Relaxed structures from a DFT study of Te on Ru's site at the I1 stacking fault on (0001) in Ru (P63/mmc)

They can include metastable forms and reference structures, such as a clean host or a free molecule. Learned potentials proposed many of the starting structures, and made any amorphous part.

A guest at one site (Ru131Te), relaxed in r2SCAN:
132
Lattice="8.1128 -4.6839 0 0 9.3679 0 -1.3521 0.7807 23.4827" pbc="T T T"
Ru 6.768 -3.907 2.102
Ru 2.709 -1.564 2.101
Ru 5.417 -1.566 2.101
Ru 1.357 0.778 2.116
Ru 4.061 0.778 2.101
Ru 6.767 0.778 2.105
Ru 0.007 3.119 2.102
Ru 2.711 3.119 2.1
Ru 5.412 3.119 2.102
Ru 1.357 5.463 2.102
Ru 4.062 5.46 2.105
Ru 0.006 7.802 2.1
Ru 4.062 -2.345 4.237
Ru 6.764 -2.344 4.241
Ru 2.711 -0.004 4.236
Ru 5.414 -0.004 4.237
Ru 1.358 2.34 4.237
Ru 4.062 2.339 4.245
Ru 6.765 2.337 4.237
Ru 0.006 4.682 4.236
Ru 2.71 4.682 4.237
Ru 5.413 4.68 4.236
Ru 1.357 7.022 4.245
Ru 0.005 9.364 4.237
Ru 6.761 -3.903 6.359
Ru 5.418 -1.567 6.372
Ru 1.358 0.777 6.368
Ru 4.067 0.78 6.361
Ru 6.766 0.777 6.368
Ru 0 3.123 6.359
Ru 2.713 3.123 6.359
Ru 5.409 3.117 6.372
Ru 1.358 5.467 6.372
Ru 4.062 5.462 6.368
Ru 0.004 7.799 6.359
Ru 2.711 7.798 6.361
Ru 2.729 -0.014 8.44
Ru 1.356 2.368 8.441
Ru -0.02 9.351 8.441
Ru 4.061 -2.343 8.474
Ru 6.768 -2.346 8.485
Ru 5.412 -0.003 8.474
Ru 4.058 2.339 8.484
Ru 6.765 2.339 8.473
Ru 0.006 4.68 8.472
Ru 2.709 4.681 8.473
Ru 5.415 4.681 8.472
Ru 1.355 7.026 8.484
Ru 5.409 -1.561 10.656
Te 1.352 0.781 10.656
Ru 4.164 0.782 10.658
Ru 6.76 0.779 10.656
Ru 5.409 3.123 10.656
Ru -0.052 3.216 10.655
Ru 2.76 3.219 10.656
Ru 1.352 5.465 10.656
Ru 4.058 5.466 10.656
Ru 6.654 5.463 10.655
Ru -0.056 7.71 10.656
Ru 2.756 7.713 10.658
Ru 5.405 -3.12 12.839
Ru 4.049 -0.776 12.828
Ru 6.756 -0.779 12.839
Ru 5.402 1.564 12.841
Ru 1.349 3.903 12.829
Ru 4.052 3.906 12.84
Ru 6.759 3.906 12.829
Ru -0.004 6.248 12.84
Ru 2.698 6.25 12.841
Ru -0.025 1.576 12.873
Ru 2.725 1.578 12.872
Ru 1.348 8.561 12.872
Ru 5.399 -1.556 14.941
Ru 1.346 0.784 14.945
Ru 6.755 0.784 14.945
Ru 5.408 3.129 14.941
Ru 1.347 5.462 14.941
Ru 4.051 5.468 14.945
Ru 2.705 -1.561 14.954
Ru 4.056 0.78 14.954
Ru -0.006 3.132 14.952
Ru 2.7 3.13 14.954
Ru 6.75 5.466 14.952
Ru -0.009 7.806 14.954
Ru 5.403 -3.119 17.076
Ru 4.053 -0.779 17.072
Ru 6.755 -0.778 17.076
Ru -0.007 1.565 17.077
Ru 2.7 1.565 17.076
Ru 5.404 1.566 17.077
Ru 1.347 3.907 17.068
Ru 4.052 3.908 17.076
Ru 6.755 3.906 17.068
Ru -0.006 6.247 17.076
Ru 2.698 6.247 17.077
Ru 1.346 8.589 17.076
Ru 6.756 -3.9 19.212
Ru 2.697 -1.557 19.211
Ru 5.4 -1.557 19.212
Ru 1.347 0.784 19.197
Ru 4.05 0.785 19.211
Ru 6.755 0.785 19.207
Ru -0.005 3.125 19.212
Ru 2.698 3.127 19.213
Ru 5.405 3.127 19.211
Ru 1.347 5.466 19.211
Ru 4.05 5.468 19.207
Ru -0.007 7.81 19.213
Ru 5.407 -3.122 21.333
Ru 1.35 -0.778 21.338
Ru 4.054 -0.779 21.336
Ru 6.759 -0.78 21.333
Ru 0 1.562 21.337
Ru 2.701 1.562 21.338
Ru 5.406 1.562 21.337
Ru 1.35 3.904 21.334
Ru 4.054 3.903 21.334
Ru 6.759 3.904 21.334
Ru -0.001 6.247 21.334
Ru 2.702 6.247 21.337
Ru 2.706 -1.562 23.462
Ru 5.411 -1.563 23.46
Ru -1.349 0.78 23.458
Ru 1.353 0.78 23.459
Ru 4.058 0.78 23.462
Ru 0.002 3.12 23.458
Ru 2.706 3.122 23.461
Ru 5.411 3.122 23.461
Ru -1.35 5.462 23.458
Ru 1.354 5.462 23.461
Ru 4.059 5.464 23.458
Ru 0.002 7.806 23.461

A guest at one site (Ru131Te), relaxed in r2SCAN:
132
Lattice="8.1128 -4.6839 0 0 9.3679 0 -1.3521 0.7807 23.4827" pbc="T T T"
Ru 6.77 -3.908 2.106
Ru 2.711 -1.565 2.095
Ru 5.415 -1.565 2.095
Ru 1.358 0.775 2.102
Ru 4.062 0.778 2.105
Ru 6.767 0.777 2.095
Ru 0.005 3.12 2.102
Ru 2.712 3.12 2.102
Ru 5.415 3.119 2.095
Ru 1.361 5.459 2.106
Ru 4.064 5.461 2.094
Ru 0.007 7.802 2.094
Ru 6.756 -2.35 4.223
Ru 4.061 -2.345 4.231
Ru 2.719 -0.01 4.226
Ru 5.411 -0.001 4.239
Ru 1.359 2.338 4.248
Ru 4.072 2.334 4.226
Ru 6.766 2.34 4.231
Ru 0.005 4.692 4.223
Ru 2.71 4.691 4.224
Ru 5.416 4.682 4.24
Ru 1.358 7.021 4.24
Ru -0.003 9.36 4.224
Ru 1.354 0.75 6.322
Ru -0.017 3.133 6.317
Ru 2.732 3.136 6.322
Ru 6.766 -3.907 6.365
Ru 5.409 -1.565 6.363
Ru 4.061 0.778 6.364
Ru 6.764 0.782 6.363
Ru 5.419 3.12 6.364
Ru 1.357 5.462 6.365
Ru 4.064 5.466 6.362
Ru 0.002 7.799 6.362
Ru 2.712 7.799 6.364
Ru 6.709 -2.36 8.489
Ru 4.062 -2.344 8.486
Ru 2.75 -0.043 8.492
Ru 5.416 -0.004 8.477
Te 1.356 2.34 8.543
Ru 4.117 2.324 8.492
Ru 6.765 2.339 8.486
Ru -0.01 4.738 8.489
Ru 2.724 4.741 8.489
Ru 5.409 4.679 8.479
Ru 1.356 7.028 8.479
Ru -0.04 9.322 8.489
Ru 6.763 -3.904 10.662
Ru 5.416 -1.544 10.669
Ru 1.346 0.694 10.737
Ru 4.057 0.78 10.665
Ru 6.749 0.766 10.669
Ru 5.399 3.136 10.671
Ru -0.067 3.161 10.741
Ru 2.776 3.171 10.737
Ru 1.354 5.463 10.662
Ru 4.062 5.452 10.668
Ru 0.014 7.808 10.668
Ru 2.688 7.808 10.671
Ru 4.053 -0.777 12.84
Ru 6.752 -0.775 12.829
Ru -0.009 1.559 12.839
Ru 2.705 1.561 12.838
Ru 5.404 1.563 12.84
Ru 1.35 3.913 12.839
Ru 4.06 3.91 12.83
Ru 6.757 3.906 12.84
Ru -0.004 6.249 12.84
Ru 2.7 6.247 12.84
Ru 5.403 6.246 12.84
Ru 1.348 8.581 12.83
Ru 6.758 -3.899 14.937
Ru 2.698 -1.559 14.944
Ru 5.404 -1.56 14.94
Ru 4.049 0.785 14.937
Ru 6.757 0.784 14.94
Ru 5.403 3.126 14.944
Ru 1.347 5.465 14.937
Ru 4.052 5.469 14.942
Ru -0.006 7.808 14.942
Ru 1.348 0.786 14.95
Ru -0.006 3.126 14.951
Ru 2.697 3.124 14.95
Ru 5.403 -3.12 17.075
Ru 4.053 -0.777 17.072
Ru 6.756 -0.778 17.07
Ru -0.007 1.564 17.073
Ru 2.701 1.563 17.075
Ru 5.404 1.562 17.072
Ru 1.346 3.908 17.073
Ru 4.051 3.907 17.069
Ru 6.754 3.907 17.072
Ru -0.005 6.249 17.075
Ru 2.697 6.249 17.072
Ru 1.346 8.59 17.069
Ru 2.698 -1.557 19.208
Ru 5.402 -1.558 19.206
Ru 1.346 0.784 19.206
Ru 4.049 0.785 19.203
Ru 6.755 0.784 19.206
Ru -0.006 3.126 19.21
Ru 2.698 3.126 19.206
Ru 5.402 3.126 19.208
Ru 1.346 5.47 19.204
Ru 4.05 5.468 19.207
Ru 6.754 5.467 19.204
Ru -0.006 7.81 19.207
Ru 5.408 -3.122 21.333
Ru 1.35 -0.779 21.329
Ru 4.055 -0.779 21.333
Ru 6.761 -0.781 21.326
Ru -0.003 1.562 21.328
Ru 2.703 1.562 21.333
Ru 5.407 1.562 21.333
Ru 1.35 3.905 21.328
Ru 4.054 3.904 21.329
Ru 6.759 3.906 21.332
Ru -0.001 6.245 21.333
Ru 2.701 6.246 21.332
Ru 2.706 -1.563 23.457
Ru 5.413 -1.563 23.453
Ru -1.351 0.782 23.451
Ru 1.354 0.781 23.455
Ru 4.055 0.781 23.453
Ru 0.002 3.121 23.469
Ru 2.705 3.121 23.455
Ru 5.411 3.122 23.457
Ru -1.348 5.462 23.453
Ru 1.352 5.463 23.451
Ru 4.06 5.464 23.454
Ru 0.003 7.804 23.454

A guest at one site (Ru131Te), relaxed in r2SCAN:
132
Lattice="8.1128 -4.6839 0 0 9.3679 0 -1.3521 0.7807 23.4827" pbc="T T T"
Ru 5.417 -1.566 2.098
Ru 1.359 0.777 2.111
Ru 4.073 0.781 2.089
Ru 6.768 0.776 2.091
Ru -0.002 3.126 2.089
Ru 2.72 3.126 2.087
Ru 5.414 3.117 2.098
Ru 1.359 5.462 2.098
Ru 4.064 5.461 2.091
Ru 6.757 5.464 2.089
Ru 0.005 7.791 2.087
Ru 2.712 7.792 2.089
Ru 4.066 -2.348 4.234
Ru 6.761 -2.342 4.234
Ru 2.739 -0.02 4.184
Ru 5.419 -0.005 4.234
Ru 4.067 2.343 4.234
Ru 6.763 2.335 4.232
Ru 1.361 2.371 4.183
Ru 0.006 4.685 4.232
Ru 2.712 4.686 4.232
Ru 5.41 4.678 4.232
Ru 1.357 7.017 4.234
Ru -0.021 9.345 4.183
Ru 5.411 -1.563 6.38
Te 1.356 0.778 6.377
Ru 4.12 0.791 6.379
Ru 6.766 0.777 6.383
Ru 5.419 3.122 6.379
Ru -0.035 3.161 6.377
Ru 2.752 3.162 6.378
Ru 1.358 5.456 6.379
Ru 4.062 5.462 6.383
Ru 6.709 5.476 6.377
Ru -0.01 7.745 6.378
Ru 2.727 7.746 6.379
Ru 4.065 -2.345 8.5
Ru 6.76 -2.342 8.499
Ru 2.735 -0.018 8.548
Ru 5.416 -0.006 8.5
Ru 4.066 2.344 8.497
Ru 6.76 2.338 8.5
Ru 1.359 2.375 8.547
Ru 0.005 4.687 8.5
Ru 2.708 4.686 8.5
Ru 5.409 4.678 8.5
Ru 1.355 7.017 8.497
Ru -0.025 9.346 8.547
Ru 1.348 0.783 10.633
Ru 2.716 -1.564 10.68
Ru 5.406 -1.56 10.663
Ru 4.065 0.772 10.68
Ru 6.761 0.783 10.675
Ru 0.004 3.137 10.68
Ru 2.702 3.136 10.68
Ru 5.411 3.125 10.662
Ru 1.351 5.462 10.662
Ru 4.055 5.464 10.675
Ru 6.751 5.454 10.68
Ru -0.013 7.802 10.68
Ru 5.403 -3.12 12.837
Ru 1.348 -0.777 12.839
Ru 4.052 -0.778 12.837
Ru 6.756 -0.778 12.837
Ru -0.005 1.564 12.839
Ru 2.699 1.563 12.839
Ru 5.403 1.567 12.838
Ru 1.349 3.906 12.837
Ru 4.054 3.905 12.837
Ru 6.757 3.905 12.837
Ru -0.003 6.246 12.837
Ru 2.697 6.248 12.838
Ru 6.756 -3.899 14.943
Ru 2.698 -1.557 14.943
Ru 5.405 -1.559 14.939
Ru 1.345 0.785 14.934
Ru 4.05 0.784 14.943
Ru 6.754 0.785 14.941
Ru -0.006 3.124 14.943
Ru 2.699 3.125 14.943
Ru 5.402 3.126 14.94
Ru 1.346 5.469 14.94
Ru 4.05 5.468 14.941
Ru -0.005 7.81 14.943
Ru 5.402 -3.119 17.068
Ru 1.346 -0.776 17.07
Ru 4.051 -0.777 17.067
Ru 6.754 -0.777 17.068
Ru -0.003 1.563 17.073
Ru 2.697 1.564 17.07
Ru 5.404 1.564 17.069
Ru 1.346 3.907 17.066
Ru 4.049 3.907 17.068
Ru 6.754 3.907 17.066
Ru -0.007 6.249 17.068
Ru 2.7 6.248 17.069
Ru 6.756 -3.899 19.202
Ru 2.697 -1.557 19.204
Ru 5.402 -1.557 19.201
Ru 1.345 0.785 19.199
Ru 4.049 0.785 19.204
Ru 6.755 0.785 19.204
Ru -0.006 3.124 19.202
Ru 2.698 3.126 19.204
Ru 5.402 3.127 19.201
Ru 1.345 5.469 19.201
Ru 4.05 5.468 19.204
Ru -0.006 7.81 19.204
Ru 5.407 -3.122 21.324
Ru 1.349 -0.778 21.326
Ru 4.056 -0.78 21.326
Ru 6.76 -0.78 21.324
Ru -0.001 1.562 21.339
Ru 2.7 1.563 21.326
Ru 5.406 1.563 21.329
Ru 1.351 3.904 21.324
Ru 4.053 3.904 21.327
Ru 6.76 3.905 21.324
Ru -0.003 6.248 21.327
Ru 2.702 6.247 21.329
Ru 2.707 -1.563 23.45
Ru 4.059 0.779 23.45
Ru 5.41 3.121 23.449
Ru -1.35 5.464 23.449
Ru 1.355 5.465 23.449
Ru 4.058 5.463 23.449
Ru 5.412 -1.564 23.455
Ru -1.35 0.78 23.454
Ru 1.354 0.779 23.454
Ru 0.002 3.122 23.454
Ru 2.706 3.119 23.456
Ru 0.003 7.807 23.456

A guest at one site (Ru131Te), relaxed in r2SCAN:
132
Lattice="8.1128 -4.6839 0 0 9.3679 0 -1.3521 0.7807 23.4827" pbc="T T T"
Ru 5.412 -1.563 2.107
Te 1.357 0.778 2.114
Ru 4.126 0.79 2.109
Ru 6.768 0.776 2.108
Ru 5.421 3.121 2.107
Ru -0.036 3.163 2.107
Ru 2.757 3.165 2.108
Ru 1.36 5.454 2.107
Ru 4.064 5.461 2.108
Ru 6.707 5.476 2.107
Ru -0.011 7.739 2.108
Ru 2.731 7.741 2.109
Ru 4.066 -2.347 4.264
Ru 6.763 -2.344 4.258
Ru 2.741 -0.021 4.312
Ru 5.418 -0.006 4.264
Ru 4.065 2.341 4.259
Ru 6.764 2.336 4.263
Ru 1.362 2.372 4.309
Ru 0.008 4.683 4.262
Ru 2.711 4.684 4.263
Ru 5.413 4.678 4.262
Ru 1.358 7.019 4.259
Ru -0.021 9.344 4.309
Ru 6.758 -3.901 6.399
Ru 5.417 -1.566 6.389
Ru 1.357 0.778 6.384
Ru 4.072 0.784 6.402
Ru 6.767 0.777 6.397
Ru -0.003 3.124 6.399
Ru 2.719 3.123 6.403
Ru 5.412 3.119 6.388
Ru 1.357 5.463 6.388
Ru 4.063 5.461 6.397
Ru 0.007 7.794 6.403
Ru 2.709 7.792 6.402
Ru 4.061 -2.344 8.499
Ru 6.766 -2.345 8.494
Ru 2.709 -0.003 8.496
Ru 5.412 -0.003 8.499
Ru 1.356 2.342 8.497
Ru 4.061 2.34 8.492
Ru 6.764 2.339 8.499
Ru 0.005 4.681 8.499
Ru 2.708 4.682 8.499
Ru 5.413 4.681 8.499
Ru 1.356 7.023 8.492
Ru 0.001 9.365 8.497
Ru 1.355 0.779 10.644
Ru 2.702 -1.557 10.667
Ru 5.412 -1.563 10.668
Ru 4.052 0.781 10.667
Ru 6.76 0.781 10.659
Ru 0.001 3.125 10.668
Ru 2.704 3.121 10.67
Ru 5.407 3.126 10.663
Ru 1.349 5.464 10.663
Ru 4.056 5.465 10.659
Ru 6.759 5.463 10.668
Ru 0.001 7.808 10.67
Ru 1.345 -0.777 12.829
Ru 4.052 -0.778 12.826
Ru 6.756 -0.777 12.828
Ru -0.002 1.563 12.831
Ru 2.698 1.565 12.829
Ru 5.403 1.563 12.83
Ru 1.349 3.908 12.827
Ru 4.05 3.906 12.829
Ru 6.755 3.904 12.827
Ru -0.006 6.249 12.829
Ru 2.7 6.249 12.83
Ru 5.403 6.247 12.828
Ru 6.757 -3.898 14.928
Ru 2.697 -1.557 14.931
Ru 5.402 -1.558 14.93
Ru 1.344 0.785 14.927
Ru 4.049 0.785 14.931
Ru 6.754 0.784 14.931
Ru -0.006 3.124 14.928
Ru 2.697 3.125 14.932
Ru 5.402 3.126 14.931
Ru 1.346 5.469 14.931
Ru 4.05 5.468 14.931
Ru -0.006 7.811 14.932
Ru 5.403 -3.119 17.057
Ru 1.344 -0.775 17.057
Ru 4.052 -0.778 17.056
Ru 6.755 -0.778 17.057
Ru -0.005 1.564 17.075
Ru 2.695 1.565 17.057
Ru 5.402 1.565 17.061
Ru 1.346 3.906 17.055
Ru 4.048 3.907 17.058
Ru 6.755 3.907 17.055
Ru 2.698 6.249 17.061
Ru -0.007 6.251 17.058
Ru 2.697 -1.558 19.192
Ru 5.402 -1.557 19.199
Ru 1.346 0.784 19.196
Ru 4.05 0.785 19.192
Ru 6.754 0.785 19.192
Ru -0.006 3.127 19.196
Ru 2.696 3.126 19.2
Ru 5.401 3.126 19.191
Ru 1.346 5.469 19.191
Ru 4.049 5.468 19.192
Ru 6.753 5.468 19.196
Ru -0.007 7.812 19.2
Ru 4.056 -0.78 21.325
Ru 6.751 -0.774 21.312
Ru -0.003 1.563 21.33
Ru 2.712 1.568 21.312
Ru 5.406 1.562 21.318
Ru 1.36 3.91 21.311
Ru 4.053 3.903 21.323
Ru 6.759 3.893 21.311
Ru -0.002 6.248 21.323
Ru 2.702 6.247 21.318
Ru 5.398 6.25 21.312
Ru 1.35 8.578 21.312
Ru 2.71 -1.564 23.446
Ru 5.407 -1.561 23.449
Ru 1.382 0.763 23.4
Ru 4.062 0.777 23.446
Ru 2.71 3.123 23.45
Ru 5.407 3.119 23.445
Ru 0.004 3.154 23.401
Ru 6.736 5.445 23.401
Ru -1.349 5.468 23.446
Ru 1.354 5.468 23.445
Ru 4.055 5.461 23.446
Ru 0.003 7.801 23.45

A guest at one site (Ru131Te), relaxed in r2SCAN:
132
Lattice="8.1128 -4.6839 0 0 9.3679 0 -1.3521 0.7807 23.4827" pbc="T T T"
Ru 2.716 -1.568 2.121
Ru 5.413 -1.565 2.122
Ru 4.067 0.779 2.123
Ru 6.769 0.772 2.124
Ru 0.007 3.124 2.12
Ru 2.716 3.12 2.124
Ru 5.411 3.115 2.12
Ru 1.359 5.457 2.123
Ru 4.061 5.463 2.122
Ru 6.739 -3.891 2.17
Ru 1.39 0.796 2.171
Ru 0.006 7.766 2.171
Ru 0.006 -0.004 4.246
Ru 4.061 -2.344 4.257
Ru 6.766 -2.335 4.268
Ru 2.721 -0.008 4.27
Ru 5.414 -0.003 4.263
Ru 1.358 2.349 4.27
Ru 4.065 2.339 4.257
Ru 6.758 2.333 4.27
Ru 0.006 4.678 4.257
Ru 2.71 4.681 4.263
Ru 5.406 4.676 4.268
Ru 1.367 7.016 4.27
Ru 6.766 -3.906 6.389
Ru 2.711 -1.565 6.388
Ru 5.414 -1.564 6.391
Ru 1.358 0.777 6.389
Ru 4.064 0.777 6.392
Ru 6.766 0.775 6.392
Ru 0.007 3.117 6.386
Ru 2.711 3.121 6.392
Ru 5.416 3.119 6.386
Ru 1.359 5.46 6.392
Ru 4.062 5.461 6.391
Ru 0.006 7.803 6.389
Ru 4.059 -2.343 8.495
Ru 6.767 -2.346 8.495
Ru 0.004 -0.002 8.482
Ru 2.709 -0.002 8.494
Ru 5.414 -0.003 8.492
Ru 1.356 2.341 8.495
Ru 4.063 2.34 8.494
Ru 6.764 2.34 8.495
Ru 0.005 4.679 8.494
Ru 2.71 4.681 8.492
Ru 5.415 4.681 8.495
Ru 1.356 7.023 8.494
Ru 6.763 -3.905 10.666
Ru 2.708 -1.563 10.659
Ru 5.407 -1.564 10.657
Ru 1.352 0.784 10.659
Ru 4.055 0.781 10.659
Ru 6.761 0.785 10.657
Ru 0.005 3.12 10.659
Ru 2.701 3.12 10.657
Ru 5.413 3.12 10.659
Ru 1.351 5.466 10.659
Ru 4.058 5.467 10.657
Ru -0.003 7.805 10.659
Ru 5.407 -3.122 12.822
Ru 1.347 -0.778 12.823
Ru 4.053 -0.778 12.825
Ru 6.756 -0.777 12.825
Ru -0.004 1.564 12.822
Ru 2.699 1.563 12.824
Ru 5.405 1.564 12.825
Ru 1.348 3.905 12.825
Ru 4.051 3.905 12.825
Ru 6.756 3.906 12.822
Ru -0.004 6.249 12.824
Ru 2.7 6.247 12.825
Ru 6.756 -3.901 14.938
Ru 2.696 -1.557 14.924
Ru 5.404 -1.559 14.923
Ru 1.345 0.784 14.925
Ru 4.051 0.784 14.928
Ru 6.756 0.782 14.926
Ru -0.007 3.125 14.924
Ru 2.7 3.126 14.926
Ru 5.403 3.128 14.924
Ru 1.347 5.468 14.928
Ru 4.052 5.467 14.923
Ru -0.006 7.811 14.925
Ru 5.401 -3.118 17.058
Ru 1.344 -0.776 17.059
Ru 4.051 -0.776 17.052
Ru 6.754 -0.779 17.061
Ru -0.004 1.565 17.057
Ru 2.698 1.565 17.054
Ru 5.402 1.564 17.052
Ru 1.347 3.908 17.052
Ru 4.052 3.908 17.061
Ru 6.755 3.905 17.057
Ru -0.007 6.249 17.054
Ru 2.698 6.248 17.052
Ru 6.753 -3.899 19.205
Ru 2.695 -1.556 19.195
Ru 5.401 -1.545 19.184
Ru 1.356 0.78 19.184
Ru 4.048 0.785 19.188
Ru 6.754 0.782 19.196
Ru -0.006 3.138 19.183
Ru 2.699 3.128 19.196
Ru 5.393 3.12 19.183
Ru 1.344 5.469 19.188
Ru 4.039 5.463 19.184
Ru 0.003 7.804 19.184
Ru 5.38 -3.106 21.272
Ru 1.353 -0.781 21.322
Ru 4.049 -0.776 21.318
Ru 6.759 -0.774 21.322
Ru 0.023 1.582 21.272
Ru 2.704 1.565 21.319
Ru 5.404 1.558 21.317
Ru 1.353 3.909 21.317
Ru 4.05 3.902 21.322
Ru 6.755 3.873 21.272
Ru -0.003 6.243 21.319
Ru 2.697 6.249 21.318
Ru 2.71 -1.565 23.461
Ru 5.393 -1.503 23.459
Te -1.348 0.778 23.471
Ru 1.413 0.766 23.462
Ru 4.059 0.779 23.463
Ru 2.701 3.119 23.461
Ru 5.366 3.077 23.462
Ru 0.018 3.182 23.462
Ru 3.998 5.449 23.459
Ru -1.351 5.469 23.461
Ru 1.354 5.463 23.463
Ru 0.043 7.761 23.462
